Relaxed structures: F-43m GaSb(100) on P63/mmc MoTe2(0001)

6 cells of GaSb(100) on 10 of MoTe2(0001), with [010] along [1-100]; the film is strained by +0.5% and −3.3% in the plane and +1.5% along its normal. The learned potential PET-MAD placed the film on the substrate, for up to three pairs of terminations. DFT then relaxed up to 6 Å on each side of the interface, with the rest of the substrate held and the rest of the film rigid, and the same atoms of each slab alone.

The interface (48 Ga, 40 Mo, 48 Sb and 80 Te atoms), relaxed in r2SCAN+rVV10:
216
Lattice="0 6.1415 0 -17.7291 0 0 0 0 64" pbc="T T F"
Te -15.961 1.024 6.868
Te -12.415 1.024 6.868
Te -8.87 1.024 6.868
Te -5.324 1.024 6.868
Te -1.778 1.024 6.868
Te -14.188 4.094 6.868
Te -10.642 4.094 6.868
Te -7.097 4.094 6.868
Te -3.551 4.094 6.868
Te -0.005 4.094 6.868
Mo -14.19 2.048 8.657
Mo -10.644 2.048 8.657
Mo -7.099 2.048 8.657
Mo -3.553 2.048 8.657
Mo -0.007 2.048 8.657
Mo -15.963 5.119 8.657
Mo -12.417 5.119 8.657
Mo -8.871 5.119 8.657
Mo -5.326 5.119 8.657
Mo -1.78 5.119 8.657
Te -15.962 1.024 10.451
Te -12.416 1.024 10.451
Te -8.87 1.024 10.451
Te -5.325 1.024 10.451
Te -1.779 1.024 10.451
Te -14.189 4.094 10.451
Te -10.643 4.094 10.451
Te -7.098 4.094 10.451
Te -3.552 4.094 10.451
Te -0.006 4.094 10.451
Te -14.183 2.047 13.929
Te -10.637 2.047 13.929
Te -7.092 2.047 13.929
Te -3.546 2.047 13.929
Te 0 2.047 13.929
Te -15.956 5.118 13.929
Te -12.41 5.118 13.929
Te -8.865 5.118 13.929
Te -5.319 5.118 13.929
Te -1.773 5.118 13.929
Mo -15.956 1.024 15.724
Mo -12.41 1.024 15.724
Mo -8.865 1.024 15.724
Mo -5.319 1.024 15.724
Mo -1.773 1.024 15.724
Mo -14.183 4.094 15.724
Mo -10.637 4.094 15.724
Mo -7.092 4.094 15.724
Mo -3.546 4.094 15.724
Mo 0 4.094 15.724
Te -14.183 2.047 17.52
Te -10.637 2.047 17.52
Te -7.092 2.047 17.52
Te -3.546 2.047 17.52
Te 0 2.047 17.52
Te -15.956 5.118 17.52
Te -12.41 5.118 17.52
Te -8.865 5.118 17.52
Te -5.319 5.118 17.52
Te -1.773 5.118 17.52
Te -15.956 1.024 21.049
Te -12.41 1.024 21.049
Te -8.865 1.024 21.049
Te -5.319 1.024 21.049
Te -1.773 1.024 21.049
Te -14.183 4.094 21.049
Te -10.637 4.094 21.049
Te -7.092 4.094 21.049
Te -3.546 4.094 21.049
Te 0 4.094 21.049
Mo -14.183 2.047 22.844
Mo -10.637 2.047 22.844
Mo -7.092 2.047 22.844
Mo -3.546 2.047 22.844
Mo 0 2.047 22.844
Mo -15.956 5.118 22.844
Mo -12.41 5.118 22.844
Mo -8.865 5.118 22.844
Mo -5.319 5.118 22.844
Mo -1.773 5.118 22.844
Te -15.956 1.024 24.64
Te -12.41 1.024 24.64
Te -8.865 1.024 24.64
Te -5.319 1.024 24.64
Te -1.773 1.024 24.64
Te -14.183 4.094 24.64
Te -10.637 4.094 24.64
Te -7.092 4.094 24.64
Te -3.546 4.094 24.64
Te 0 4.094 24.64
Te -14.183 2.04 28.117
Te -10.63 2.049 28.099
Te -7.085 2.037 28.106
Te -17.715 2.052 28.09
Te -3.546 2.052 28.112
Te -15.948 5.111 28.104
Te -12.408 5.121 28.092
Te -8.853 5.118 28.1
Te -5.321 5.117 28.098
Te -1.76 5.127 28.093
Mo -15.972 1.008 29.903
Mo -12.395 1.016 29.894
Mo -8.86 1.022 29.897
Mo -5.321 1.006 29.905
Mo -1.748 1.035 29.883
Mo -17.723 4.09 29.895
Mo -14.17 4.099 29.899
Mo -10.635 4.105 29.884
Mo -7.085 4.082 29.897
Mo -3.538 4.121 29.886
Te -14.192 2.026 31.672
Te -7.088 2.029 31.697
Te -17.725 2.054 31.697
Te -10.629 2.071 31.679
Te -3.529 2.066 31.656
Te -15.947 5.096 31.697
Te -12.395 5.122 31.689
Te -8.86 5.114 31.689
Te -5.318 5.098 31.695
Te -1.764 5.143 31.678
Ga -14.845 2.075 34.728
Ga -3.1 2.07 34.751
Ga -8.97 2.069 35.001
Sb -10.709 0.245 35.193
Sb -16.626 0.305 35.184
Sb -4.834 0.287 35.235
Sb -1.314 3.832 35.189
Sb -13.127 3.871 35.236
Sb -7.231 3.891 35.199
Ga -11.935 2.047 36.826
Ga -6.022 2.094 36.84
Ga -0.108 2.066 36.828
Ga -14.893 5.149 36.815
Ga -8.975 5.136 36.837
Ga -3.06 5.134 36.807
Sb -13.425 0.534 38.391
Sb -7.508 0.547 38.393
Sb -1.597 0.535 38.382
Sb -16.356 3.602 38.384
Sb -10.447 3.587 38.389
Sb -4.526 3.608 38.392
Ga -14.886 2.069 39.931
Ga -8.976 2.069 39.931
Ga -3.066 2.069 39.931
Ga -11.931 5.14 39.931
Ga -6.021 5.14 39.931
Ga -0.111 5.14 39.931
Sb -16.363 0.534 41.481
Sb -10.453 0.534 41.481
Sb -4.544 0.534 41.481
Sb -13.408 3.605 41.481
Sb -7.499 3.605 41.481
Sb -1.589 3.605 41.481
Ga -11.931 2.069 43.031
Ga -6.021 2.069 43.031
Ga -0.111 2.069 43.031
Ga -14.886 5.14 43.031
Ga -8.976 5.14 43.031
Ga -3.066 5.14 43.031
Sb -13.408 0.534 44.581
Sb -7.499 0.534 44.581
Sb -1.589 0.534 44.581
Sb -16.363 3.605 44.581
Sb -10.453 3.605 44.581
Sb -4.544 3.605 44.581
Ga -14.886 2.069 46.13
Ga -8.976 2.069 46.13
Ga -3.066 2.069 46.13
Ga -11.931 5.14 46.13
Ga -6.021 5.14 46.13
Ga -0.111 5.14 46.13
Sb -16.363 0.534 47.68
Sb -10.453 0.534 47.68
Sb -4.544 0.534 47.68
Sb -13.408 3.605 47.68
Sb -7.499 3.605 47.68
Sb -1.589 3.605 47.68
Ga -11.931 2.069 49.23
Ga -6.021 2.069 49.23
Ga -0.111 2.069 49.23
Ga -14.886 5.14 49.23
Ga -8.976 5.14 49.23
Ga -3.066 5.14 49.23
Sb -13.408 0.534 50.779
Sb -7.499 0.534 50.779
Sb -1.589 0.534 50.779
Sb -16.363 3.605 50.779
Sb -10.453 3.605 50.779
Sb -4.544 3.605 50.779
Ga -14.886 2.069 52.329
Ga -8.976 2.069 52.329
Ga -3.066 2.069 52.329
Ga -11.931 5.14 52.329
Ga -6.021 5.14 52.329
Ga -0.111 5.14 52.329
Sb -16.377 0.532 53.867
Sb -10.467 0.532 53.867
Sb -4.558 0.532 53.867
Sb -13.399 3.616 53.867
Sb -7.49 3.616 53.867
Sb -1.58 3.616 53.867
Ga -11.933 2.072 55.467
Ga -6.024 2.072 55.467
Ga -0.114 2.072 55.467
Ga -14.895 5.139 55.459
Ga -8.985 5.139 55.459
Ga -3.076 5.139 55.459
Sb -13.671 0.78 57.082
Sb -7.761 0.78 57.082
Sb -1.852 0.78 57.082
Sb -16.113 3.361 57.087
Sb -10.203 3.361 57.087
Sb -4.294 3.361 57.087
Ga -11.948 5.133 57.201
Ga -6.039 5.133 57.201
Ga -0.129 5.133 57.201

The strained slab of F-43m GaSb(100) alone (48 Ga and 48 Sb atoms), relaxed in r2SCAN+rVV10:
96
Lattice="0 6.1415 0 -17.7291 0 0 0 0 35.84" pbc="T T F"
Ga -14.883 2.061 6.859
Ga -8.973 2.06 6.856
Ga -3.064 2.062 6.856
Sb -16.622 0.273 6.963
Sb -10.712 0.272 6.961
Sb -4.803 0.274 6.961
Sb -13.144 3.848 6.964
Sb -7.235 3.848 6.961
Sb -1.326 3.85 6.962
Ga -11.93 2.057 8.615
Ga -6.021 2.058 8.615
Ga -0.113 2.059 8.615
Ga -14.886 5.129 8.609
Ga -8.975 5.128 8.608
Ga -3.067 5.13 8.608
Sb -13.416 0.527 10.183
Sb -7.507 0.526 10.183
Sb -1.597 0.526 10.183
Sb -16.355 3.588 10.183
Sb -10.445 3.588 10.183
Sb -4.536 3.588 10.183
Ga -14.886 2.057 11.726
Ga -8.976 2.057 11.726
Ga -3.067 2.057 11.726
Ga -11.931 5.127 11.726
Ga -6.022 5.127 11.726
Ga -0.112 5.127 11.726
Sb -16.364 0.521 13.276
Sb -10.454 0.521 13.276
Sb -4.544 0.521 13.276
Sb -13.409 3.592 13.276
Sb -7.499 3.592 13.276
Sb -1.589 3.592 13.276
Ga -11.931 2.057 14.826
Ga -6.022 2.057 14.826
Ga -0.112 2.057 14.826
Ga -14.886 5.127 14.826
Ga -8.976 5.127 14.826
Ga -3.067 5.127 14.826
Sb -13.409 0.521 16.375
Sb -7.499 0.521 16.375
Sb -1.589 0.521 16.375
Sb -16.364 3.592 16.375
Sb -10.454 3.592 16.375
Sb -4.544 3.592 16.375
Ga -14.886 2.057 17.925
Ga -8.976 2.057 17.925
Ga -3.067 2.057 17.925
Ga -11.931 5.127 17.925
Ga -6.022 5.127 17.925
Ga -0.112 5.127 17.925
Sb -16.364 0.521 19.475
Sb -10.454 0.521 19.475
Sb -4.544 0.521 19.475
Sb -13.409 3.592 19.475
Sb -7.499 3.592 19.475
Sb -1.589 3.592 19.475
Ga -11.931 2.057 21.025
Ga -6.022 2.057 21.025
Ga -0.112 2.057 21.025
Ga -14.886 5.127 21.025
Ga -8.976 5.127 21.025
Ga -3.067 5.127 21.025
Sb -13.409 0.521 22.574
Sb -7.499 0.521 22.574
Sb -1.589 0.521 22.574
Sb -16.364 3.592 22.574
Sb -10.454 3.592 22.574
Sb -4.544 3.592 22.574
Ga -14.886 2.057 24.124
Ga -8.976 2.057 24.124
Ga -3.067 2.057 24.124
Ga -11.931 5.127 24.124
Ga -6.022 5.127 24.124
Ga -0.112 5.127 24.124
Sb -16.378 0.519 25.662
Sb -10.468 0.519 25.662
Sb -4.558 0.519 25.662
Sb -13.4 3.603 25.662
Sb -7.49 3.603 25.662
Sb -1.581 3.603 25.662
Ga -11.934 2.059 27.262
Ga -6.024 2.059 27.262
Ga -0.115 2.059 27.262
Ga -14.895 5.126 27.254
Ga -8.986 5.126 27.254
Ga -3.076 5.126 27.254
Sb -13.672 0.767 28.877
Sb -7.762 0.767 28.877
Sb -1.852 0.767 28.877
Sb -16.113 3.348 28.881
Sb -10.204 3.348 28.881
Sb -4.294 3.348 28.881
Ga -11.949 5.121 28.996
Ga -6.039 5.121 28.996
Ga -0.13 5.121 28.996

The interface (48 Ga, 40 Mo, 48 Sb and 80 Te atoms), relaxed in r2SCAN+rVV10:
216
Lattice="0 6.1415 0 -17.7291 0 0 0 0 67.2" pbc="T T F"
Te -15.961 1.024 7.019
Te -12.415 1.024 7.019
Te -8.87 1.024 7.019
Te -5.324 1.024 7.019
Te -1.778 1.024 7.019
Te -14.188 4.094 7.019
Te -10.642 4.094 7.019
Te -7.097 4.094 7.019
Te -3.551 4.094 7.019
Te -0.005 4.094 7.019
Mo -14.19 2.048 8.809
Mo -10.644 2.048 8.809
Mo -7.099 2.048 8.809
Mo -3.553 2.048 8.809
Mo -0.007 2.048 8.809
Mo -15.963 5.119 8.809
Mo -12.417 5.119 8.809
Mo -8.871 5.119 8.809
Mo -5.326 5.119 8.809
Mo -1.78 5.119 8.809
Te -15.962 1.024 10.602
Te -12.416 1.024 10.602
Te -8.87 1.024 10.602
Te -5.325 1.024 10.602
Te -1.779 1.024 10.602
Te -14.189 4.094 10.602
Te -10.643 4.094 10.602
Te -7.098 4.094 10.602
Te -3.552 4.094 10.602
Te -0.006 4.094 10.602
Te -14.183 2.047 14.08
Te -10.637 2.047 14.08
Te -7.092 2.047 14.08
Te -3.546 2.047 14.08
Te 0 2.047 14.08
Te -15.956 5.118 14.08
Te -12.41 5.118 14.08
Te -8.865 5.118 14.08
Te -5.319 5.118 14.08
Te -1.773 5.118 14.08
Mo -15.956 1.024 15.876
Mo -12.41 1.024 15.876
Mo -8.865 1.024 15.876
Mo -5.319 1.024 15.876
Mo -1.773 1.024 15.876
Mo -14.183 4.094 15.876
Mo -10.637 4.094 15.876
Mo -7.092 4.094 15.876
Mo -3.546 4.094 15.876
Mo 0 4.094 15.876
Te -14.183 2.047 17.671
Te -10.637 2.047 17.671
Te -7.092 2.047 17.671
Te -3.546 2.047 17.671
Te 0 2.047 17.671
Te -15.956 5.118 17.671
Te -12.41 5.118 17.671
Te -8.865 5.118 17.671
Te -5.319 5.118 17.671
Te -1.773 5.118 17.671
Te -15.956 1.024 21.2
Te -12.41 1.024 21.2
Te -8.865 1.024 21.2
Te -5.319 1.024 21.2
Te -1.773 1.024 21.2
Te -14.183 4.094 21.2
Te -10.637 4.094 21.2
Te -7.092 4.094 21.2
Te -3.546 4.094 21.2
Te 0 4.094 21.2
Mo -14.183 2.047 22.995
Mo -10.637 2.047 22.995
Mo -7.092 2.047 22.995
Mo -3.546 2.047 22.995
Mo 0 2.047 22.995
Mo -15.956 5.118 22.995
Mo -12.41 5.118 22.995
Mo -8.865 5.118 22.995
Mo -5.319 5.118 22.995
Mo -1.773 5.118 22.995
Te -15.956 1.024 24.791
Te -12.41 1.024 24.791
Te -8.865 1.024 24.791
Te -5.319 1.024 24.791
Te -1.773 1.024 24.791
Te -14.183 4.094 24.791
Te -10.637 4.094 24.791
Te -7.092 4.094 24.791
Te -3.546 4.094 24.791
Te 0 4.094 24.791
Te -3.528 2.057 28.237
Te -17.684 2.064 28.274
Te -14.141 2.06 28.313
Te -10.62 2.059 28.321
Te -7.083 2.066 28.288
Te -15.911 5.124 28.289
Te -12.383 5.13 28.325
Te -8.852 5.126 28.311
Te -5.315 5.129 28.268
Te -1.736 5.129 28.261
Mo -1.759 1.054 30.038
Mo -3.526 4.094 30.032
Mo -15.923 1.025 30.08
Mo -12.385 1.032 30.124
Mo -8.835 1.035 30.095
Mo -5.286 1.046 30.051
Mo -17.692 4.113 30.075
Mo -14.159 4.105 30.112
Mo -10.616 4.104 30.118
Mo -7.066 4.107 30.096
Te -17.714 2.051 31.845
Te -5.264 5.142 31.841
Te -1.77 5.147 31.813
Te -14.172 2.051 31.901
Te -10.598 2.051 31.903
Te -7.044 2.05 31.878
Te -3.519 2.068 31.851
Te -15.944 5.131 31.894
Te -12.39 5.124 31.919
Te -8.83 5.133 31.895
Sb -0.763 3.81 34.894
Sb -7.032 4.316 34.996
Sb -11.694 2.899 35.509
Ga -8.991 2.606 35.951
Ga -8.038 0.24 36.522
Ga -1.274 5.599 36.637
Ga -16.783 3.255 36.678
Ga -5.352 3.443 36.806
Ga -12.642 5.125 36.821
Sb -11.961 1.341 37.928
Sb -3.243 4.501 38.019
Sb -6.144 1.313 38.085
Sb -0.125 1.312 38.09
Sb -14.909 4.435 38.067
Sb -9.067 4.436 38.067
Ga -13.481 2.825 39.6
Ga -7.564 2.947 39.628
Ga -1.716 2.911 39.57
Ga -10.474 5.943 39.635
Ga -16.387 5.958 39.667
Ga -4.629 6.005 39.663
Sb -14.962 1.374 41.18
Sb -9.052 1.374 41.18
Sb -3.142 1.374 41.18
Sb -12.007 4.445 41.18
Sb -6.097 4.445 41.18
Sb -0.188 4.445 41.18
Ga -16.439 2.909 42.729
Ga -10.529 2.909 42.729
Ga -4.62 2.909 42.729
Ga -13.484 5.98 42.729
Ga -7.575 5.98 42.729
Ga -1.665 5.98 42.729
Sb -12.007 1.374 44.279
Sb -6.097 1.374 44.279
Sb -0.188 1.374 44.279
Sb -14.962 4.445 44.279
Sb -9.052 4.445 44.279
Sb -3.142 4.445 44.279
Ga -13.484 2.909 45.829
Ga -7.575 2.909 45.829
Ga -1.665 2.909 45.829
Ga -16.439 5.98 45.829
Ga -10.529 5.98 45.829
Ga -4.62 5.98 45.829
Sb -14.962 1.374 47.379
Sb -9.052 1.374 47.379
Sb -3.142 1.374 47.379
Sb -12.007 4.445 47.379
Sb -6.097 4.445 47.379
Sb -0.188 4.445 47.379
Ga -16.439 2.909 48.928
Ga -10.529 2.909 48.928
Ga -4.62 2.909 48.928
Ga -13.484 5.98 48.928
Ga -7.575 5.98 48.928
Ga -1.665 5.98 48.928
Sb -12.007 1.374 50.478
Sb -6.097 1.374 50.478
Sb -0.188 1.374 50.478
Sb -14.962 4.445 50.478
Sb -9.052 4.445 50.478
Sb -3.142 4.445 50.478
Ga -13.484 2.909 52.028
Ga -7.575 2.909 52.028
Ga -1.665 2.909 52.028
Ga -16.439 5.98 52.028
Ga -10.529 5.98 52.028
Ga -4.62 5.98 52.028
Sb -14.962 1.374 53.578
Sb -9.052 1.374 53.578
Sb -3.142 1.374 53.578
Sb -12.007 4.445 53.578
Sb -6.097 4.445 53.578
Sb -0.188 4.445 53.578
Ga -16.44 2.939 55.137
Ga -10.531 2.939 55.137
Ga -4.621 2.939 55.137
Ga -13.477 5.952 55.133
Ga -7.567 5.952 55.133
Ga -1.657 5.952 55.133
Sb -12.008 1.375 56.681
Sb -6.098 1.375 56.681
Sb -0.188 1.375 56.681
Sb -14.96 4.449 56.742
Sb -9.05 4.449 56.742
Sb -3.141 4.449 56.742
Ga -16.065 0.237 58.171
Ga -10.155 0.237 58.171
Ga -4.245 0.237 58.171
Ga -13.872 2.501 58.159
Ga -7.962 2.501 58.159
Ga -2.052 2.501 58.159
Sb -14.985 1.4 60.166
Sb -9.076 1.4 60.166
Sb -3.166 1.4 60.166

The strained slab of F-43m GaSb(100) alone (48 Ga and 48 Sb atoms), relaxed in r2SCAN+rVV10:
96
Lattice="0 6.1415 0 -17.7291 0 0 0 0 40.32" pbc="T T F"
Sb -0.676 3.87 7.557
Sb -7.016 4.297 7.739
Sb -11.659 2.867 8.389
Ga -8.941 2.599 8.8
Ga -7.984 0.206 9.318
Ga -16.784 3.215 9.378
Ga -1.26 5.557 9.368
Ga -5.358 3.439 9.562
Ga -12.662 5.058 9.688
Sb -11.972 1.291 10.753
Sb -0.122 1.287 10.835
Sb -3.232 4.485 10.779
Sb -6.106 1.308 10.876
Sb -14.949 4.381 10.868
Sb -9.008 4.432 10.887
Ga -1.698 2.894 12.343
Ga -13.474 2.813 12.402
Ga -7.529 2.917 12.43
Ga -10.447 5.92 12.434
Ga -4.6 5.985 12.448
Ga -16.387 5.959 12.45
Sb -14.941 1.355 13.971
Sb -9.031 1.355 13.971
Sb -3.122 1.355 13.971
Sb -11.986 4.426 13.971
Sb -6.077 4.426 13.971
Sb -0.167 4.426 13.971
Ga -16.418 2.89 15.521
Ga -10.509 2.89 15.521
Ga -4.599 2.89 15.521
Ga -13.464 5.961 15.521
Ga -7.554 5.961 15.521
Ga -1.644 5.961 15.521
Sb -11.986 1.355 17.071
Sb -6.077 1.355 17.071
Sb -0.167 1.355 17.071
Sb -14.941 4.426 17.071
Sb -9.031 4.426 17.071
Sb -3.122 4.426 17.071
Ga -13.464 2.89 18.62
Ga -7.554 2.89 18.62
Ga -1.644 2.89 18.62
Ga -16.418 5.961 18.62
Ga -10.509 5.961 18.62
Ga -4.599 5.961 18.62
Sb -14.941 1.355 20.17
Sb -9.031 1.355 20.17
Sb -3.122 1.355 20.17
Sb -11.986 4.426 20.17
Sb -6.077 4.426 20.17
Sb -0.167 4.426 20.17
Ga -16.418 2.89 21.72
Ga -10.509 2.89 21.72
Ga -4.599 2.89 21.72
Ga -13.464 5.961 21.72
Ga -7.554 5.961 21.72
Ga -1.644 5.961 21.72
Sb -11.986 1.355 23.269
Sb -6.077 1.355 23.269
Sb -0.167 1.355 23.269
Sb -14.941 4.426 23.269
Sb -9.031 4.426 23.269
Sb -3.122 4.426 23.269
Ga -13.464 2.89 24.819
Ga -7.554 2.89 24.819
Ga -1.644 2.89 24.819
Ga -16.418 5.961 24.819
Ga -10.509 5.961 24.819
Ga -4.599 5.961 24.819
Sb -14.941 1.355 26.369
Sb -9.031 1.355 26.369
Sb -3.122 1.355 26.369
Sb -11.986 4.426 26.369
Sb -6.077 4.426 26.369
Sb -0.167 4.426 26.369
Ga -16.419 2.921 27.928
Ga -10.51 2.921 27.928
Ga -4.6 2.921 27.928
Ga -13.456 5.933 27.925
Ga -7.546 5.933 27.925
Ga -1.637 5.933 27.925
Sb -11.987 1.356 29.472
Sb -6.077 1.356 29.472
Sb -0.168 1.356 29.472
Sb -14.939 4.431 29.533
Sb -9.03 4.431 29.533
Sb -3.12 4.431 29.533
Ga -16.044 0.218 30.962
Ga -10.134 0.218 30.962
Ga -4.224 0.218 30.962
Ga -13.851 2.482 30.95
Ga -7.941 2.482 30.95
Ga -2.032 2.482 30.95
Sb -14.965 1.381 32.958
Sb -9.055 1.381 32.958
Sb -3.145 1.381 32.958
